Relaxed point defects in Pt9Zn2Sb (P4/mmm)

Each is one defect in a periodic cell, named by the atoms that it adds and removes. Nearby atoms may have rearranged, and its site needn't be the most stable one. Unless it was free, the lattice is the bulk crystal's, which may come from another functional.

One interstitial P atom (PPt72Sb8Zn16), relaxed in LDA with the lattice free:
97
Lattice="7.7841 -7.7845 -0.0057 7.7551 -0.0208 11.9033 -15.5154 -15.5326 -23.7757" pbc="T T T"
Pt -7.692 -23.286 -23.699
Pt -7.274 -21.339 -21.662
Pt -9.696 -19.852 -21.665
Pt -11.253 -17.519 -21.667
Pt -7.846 -19.437 -19.72
Pt -11.656 -15.665 -19.711
Zn -9.743 -17.524 -19.56
Zn -5.875 -21.406 -19.517
Pt -5.811 -19.451 -17.817
Pt -7.749 -17.485 -17.812
Pt -9.701 -15.573 -17.81
Pt -11.63 -13.617 -17.823
Zn -5.802 -17.493 -15.959
Zn -9.698 -13.602 -15.951
Pt -3.864 -19.461 -15.9
Pt -7.748 -15.549 -15.902
Pt -1.917 -19.369 -14.004
Pt -3.944 -17.51 -14.015
Pt -5.806 -15.499 -14.015
Pt -7.834 -13.601 -13.998
Sb -5.841 -13.623 -12.068
Sb -1.904 -21.381 -11.983
Sb -5.806 -17.561 -11.999
Sb -1.964 -17.513 -12.017
Pt 0.008 -19.427 -11.832
Pt -3.895 -15.596 -11.839
Pt 0.012 -15.57 -11.818
P -4.078 -11.793 -9.983
Pt -0.583 -17.432 -9.763
Pt -1.994 -15.086 -9.772
Pt 0.464 -13.653 -9.797
Pt -1.818 -12.164 -9.799
Pt -3.35 -9.614 -9.805
Pt -5.818 -8.209 -9.772
Pt -4.49 -13.939 -9.69
Pt -6.13 -11.029 -9.696
Pt -0.014 -15.553 -7.88
Pt 0.024 -11.706 -7.868
Pt -3.863 -7.78 -7.878
Pt -3.88 -11.659 -7.773
Zn -1.929 -13.639 -7.67
Zn 1.961 -13.642 -7.726
Zn -1.914 -9.727 -7.675
Zn 1.951 -17.432 -7.624
Pt 3.89 -17.502 -5.881
Pt 1.951 -15.532 -5.906
Pt -0.008 -13.632 -5.905
Pt -1.926 -11.667 -5.887
Pt 1.946 -11.721 -5.923
Pt 0.026 -9.741 -5.923
Pt -1.933 -7.802 -5.922
Pt -3.868 -5.853 -5.93
Zn -1.937 -9.737 -4.052
Zn 1.925 -9.742 -4.059
Zn -1.948 -5.86 -4.055
Pt 3.902 -15.556 -4.005
Zn 1.948 -13.625 -4.031
Pt 0.016 -11.682 -3.997
Pt 3.858 -11.727 -4.018
Pt 0.006 -7.792 -4.013
Pt 5.898 -11.606 -2.257
Pt 3.844 -9.684 -2.242
Pt 5.839 -15.663 -2.111
Pt 3.972 -13.64 -2.073
Pt 1.938 -11.727 -2.067
Pt 0.05 -9.726 -2.106
Pt 1.953 -7.699 -2.107
Pt -0.057 -5.848 -2.129
Pt 4.07 -11.52 -0.252
Sb 5.87 -13.698 -0.169
Sb 1.936 -9.677 -0.179
Sb 5.969 -9.662 -0.183
Sb 1.964 -5.867 -0.091
Pt 7.779 -11.719 0.038
Pt 3.918 -7.807 0.049
Pt 3.887 -3.919 0.071
Pt 7.323 -9.786 2.124
Pt 5.87 -7.325 2.099
Pt 3.487 -5.872 2.126
Pt 1.927 -3.547 2.128
Pt 1.862 -0.598 2.121
Pt 7.763 -7.808 4.008
Pt 3.872 -3.927 4.032
Zn 9.705 -9.806 4.211
Zn 5.808 -5.857 4.185
Pt 11.623 -9.78 6.024
Pt 9.696 -7.812 5.983
Pt 7.724 -5.865 5.983
Pt 5.798 -3.907 6.019
Zn 9.71 -5.861 7.823
Zn 5.83 -1.945 7.819
Pt 11.65 -7.755 7.86
Pt 7.816 -3.91 7.856
Pt 13.613 -7.86 9.765
Pt 11.744 -5.861 9.804
Pt 9.715 -4.014 9.795
Pt 7.861 -1.968 9.785
